Relaxed crystal structures

Li9B6As (P63/mcm), relaxed in r2SCAN+rVV10:
{"group": "P6_3/mcm", "cell": {"a": 6.991, "c": 9.297}, "sites": [["Li", "6g", 0.3532, 0, 0.25], ["Li", "12k", 0.3237, 0, 0.5943], ["B", "4d", "1/3", "2/3", 0], ["B", "8h", "1/3", "2/3", 0.1669], ["As", "2a", 0, 0, 0.25]]}
